Relaxed structures: Fm-3m K2SiF6(111) on Fdd2 PtF4(100)

1 cell of K2SiF6(111) on 1 of PtF4(100), with [01-1] along [001]; the film is strained by −0.9% and −1.0% in the plane and +0.9% along its normal. The learned potential PET-MAD placed the film on the substrate, for up to three pairs of terminations. DFT then relaxed up to 6 Å on each side of the interface, with the rest of the substrate held and the rest of the film rigid, and the same atoms of each slab alone.

The interface (56 F, 8 K, 8 Pt and 4 Si atoms), relaxed in r2SCAN+rVV10:
76
Lattice="5.5336 0 0 2.7668 4.7977 0 0 0 50.4" pbc="T T F"
F 3.139 0.113 6.526
F 1.678 2.53 6.805
F 5.574 0.1 7.603
Pt 6.714 3.96 7.903
F 4.886 3.019 8.285
F 3.317 0.693 9.067
F 2.095 2.95 9.365
Pt 3.94 2.362 9.925
F 5.552 1.649 10.593
F 4.183 4.067 10.993
F 2.773 1.687 11.445
F 6.856 4.084 11.364
Pt 2.737 0 12.45
F 1.265 0.813 13.591
F 4.013 0.803 13.589
F 2.629 3.202 13.62
F 5.415 3.212 13.618
Pt 6.888 2.399 14.759
F 2.629 1.596 15.897
F 5.415 1.586 15.9
F 4.013 3.995 15.929
F 6.798 3.985 15.927
Pt 5.504 0 17.068
F 1.246 0.803 18.206
F 4.031 0.813 18.209
F 2.648 3.212 18.236
F 5.396 3.202 18.238
Pt 4.121 2.399 19.377
F 4.134 4.07 20.418
F 5.439 1.649 20.462
F 2.801 1.623 20.74
F 6.915 3.985 21.172
Pt 5.333 4.763 21.858
F 0.819 0.716 22.445
F 4.722 3.162 22.822
F 3.539 0.651 23.424
Pt 5.337 1.584 23.952
F 6.893 2.48 24.459
F 0.204 0.063 24.962
F 4.299 2.387 25.287
K 3.694 3.77 27.571
F 2.133 1.463 27.831
F 6.458 3.549 27.83
F 5.257 1.456 27.875
Si 6.476 2.167 28.796
F 0.959 0.798 29.809
F 2.152 2.869 29.768
F 5.295 2.867 29.804
K 3.712 0.572 29.995
K 6.489 2.177 32.276
F 3.809 1.953 32.456
F 7.634 4.613 32.454
F 5.256 4.765 32.457
Si 3.722 0.578 33.442
F 4.955 1.188 34.428
F 2.578 1.342 34.429
F 6.403 4.001 34.427
K 3.724 3.777 34.608
K 3.722 0.578 36.881
F 1.042 0.354 37.061
F 4.867 3.014 37.059
F 2.49 3.166 37.061
Si 3.722 3.777 38.046
F 3.636 2.402 39.032
F 4.955 4.386 39.033
F 8.111 4.54 39.033
K 6.49 2.177 39.213
K 3.726 3.782 41.493
F 2.15 1.49 41.732
F 5.295 1.497 41.733
F 6.496 3.565 41.732
Si 6.492 2.183 42.726
F 0.955 0.792 43.683
F 2.164 2.877 43.682
F 5.291 2.883 43.683
K 3.728 0.584 43.818

The strained slab of Fm-3m K2SiF6(111) alone (24 F, 8 K and 4 Si atoms), relaxed in r2SCAN+rVV10:
36
Lattice="5.5336 0 0 2.7668 4.7977 0 0 0 30.24" pbc="T T F"
K 3.727 3.783 7.071
F 2.163 1.483 7.198
F 5.285 1.489 7.2
F 6.496 3.575 7.197
Si 6.493 2.183 8.154
F 2.159 2.87 9.148
F 0.957 0.803 9.151
F 5.301 2.878 9.151
K 3.728 0.582 9.375
K 6.498 2.178 11.653
F 3.818 1.954 11.833
F 7.643 4.614 11.831
F 5.265 4.766 11.834
Si 3.731 0.58 12.819
F 4.964 1.189 13.806
F 2.587 1.343 13.806
F 6.412 4.002 13.804
K 3.733 3.778 13.985
K 3.731 0.579 16.258
F 1.052 0.355 16.438
F 4.876 3.015 16.436
F 2.499 3.167 16.438
Si 3.732 3.778 17.424
F 3.645 2.403 18.409
F 4.964 4.388 18.41
F 8.12 4.542 18.41
K 6.499 2.179 18.59
K 3.735 3.783 20.87
F 2.159 1.491 21.109
F 5.304 1.498 21.111
F 6.505 3.566 21.109
Si 6.501 2.185 22.103
F 0.964 0.793 23.06
F 2.173 2.878 23.06
F 5.3 2.885 23.06
K 3.737 0.586 23.195
